Monoclinic AgInTe2O8 from first principles

This crystal was modelled from AgInSe2O8 (C2/m; itself a constructed crystal) by replacing Se by Te.

Structure relaxed by HSE06 in our DFT code. Also run on that structure: rSCAN (VASP). Relaxed separately: r2SCAN (our DFT code) and the machine-learned potential SevenNet-0.

Computing times, on virtual CPUs of a shared AMD EPYC server
Method | k-points | One run
HSE06 (our DFT code) | 7×7×4 | 53 s on 6 CPUs
HSE06 (VASP) | 3×3×2 | not given
r2SCAN (our DFT code) | 7×7×4 | 87 s on 1 CPU
rSCAN (VASP) | 7×7×4 | not given
mBEEF (VASP) | 7×7×4 | not given
HSE03 (our DFT code) | 4×4×3 | 48 s on 2 CPUs
SevenNet-0 | n/a | under 1 s on 1 CPU
One run is the wall time to compute the 12-atom cell from scratch, at fixed geometry with those k-points, plus any analysis of its bands, orbitals and charges, which differs between methods. Semilocal runs correct the energies, forces and stresses of HSE06 (VASP) for a coarse k-mesh, and a single run's time leaves them out.

Spin-orbit coupling is left out of the properties listed below, though the crystal holds Te.

{"space_group": "C2/m (No. 12)", "abc_angstrom": [9.083, 5.903, 7.824], "angles": [90, 94.53, 90], "sites": [["O", "4i", 0.2284, 0, 0.4628], ["O", "4i", 0.2413, 0, 0.0758], ["O", "8j", 0.0378, 0.2536, 0.6985], ["Te", "4i", 0.3412, 0, 0.282], ["Ag", "2a", 0, 0, 0], ["In", "2c", 0, 0, 0.5]]}

In has 6 O at 2.12 to 2.16 Å; Ag has 6 O at 2.22 to 2.84 Å; Te has 4 O at 1.79 to 1.82 Å.

Property | Method and value
Band gap (eV) | HSE06 gives 1.95, r2SCAN gives 0.36, rSCAN gives 0.74
Formation energy (eV/atom) | HSE06 gives −0.812, r2SCAN gives −0.930, SevenNet-0 gives −0.890
Volume per atom (Å³) | HSE06 gives 17.42, r2SCAN gives 16.00, SevenNet-0 gives 17.11
Bulk modulus (GPa) | SevenNet-0 gives 24
Harmonic-mean electron mass (m_e) | r2SCAN gives 0.398

In HSE06 the gap is indirect; the conduction edge is mainly O p, Te s and O s.

At 0 K, SevenNet-0 finds no imaginary vibration in a supercell of 48 atoms.